Relaxed crystal structures

LaPtSi (P-6m2), relaxed in r2SCAN+rVV10:
{"group": "P-6m2", "cell": {"a": 4.198, "c": 4.365}, "sites": [["La", "1a", 0, 0, 0], ["Pt", "1d", "1/3", "2/3", 0.5], ["Si", "1f", "2/3", "1/3", 0.5]]}

LaBr2 (I4/mmm), relaxed in r2SCAN+rVV10:
{"group": "I4/mmm", "cell": {"a": 3.716, "c": 12.69}, "sites": [["La", "2a", 0, 0, 0], ["Br", "4e", 0, 0, 0.363]]}

LaPtSn (F-43m), relaxed in r2SCAN+rVV10:
{"group": "F-43m", "cell": {"a": 6.833}, "sites": [["La", "4b", 0.5, 0.5, 0.5], ["Pt", "4c", 0.25, 0.25, 0.25], ["Sn", "4a", 0, 0, 0]]}

LaBrCl (I4mm), relaxed in r2SCAN+rVV10:
{"group": "I4mm", "cell": {"a": 3.658, "c": 12.083}, "sites": [["La", "2a", 0, 0, 0], ["Br", "2a", 0, 0, 0.3521], ["Cl", "2a", 0, 0, 0.6282]]}

LaBrCl (P4/nmm), relaxed in r2SCAN+rVV10:
{"group": "P4/nmm", "origin": 2, "cell": {"a": 3.663, "c": 11.989}, "sites": [["La", "2c", 0.25, 0.25, 0.2696], ["Br", "2c", 0.25, 0.25, 0.8787], ["Cl", "2c", 0.25, 0.25, 0.6008]]}
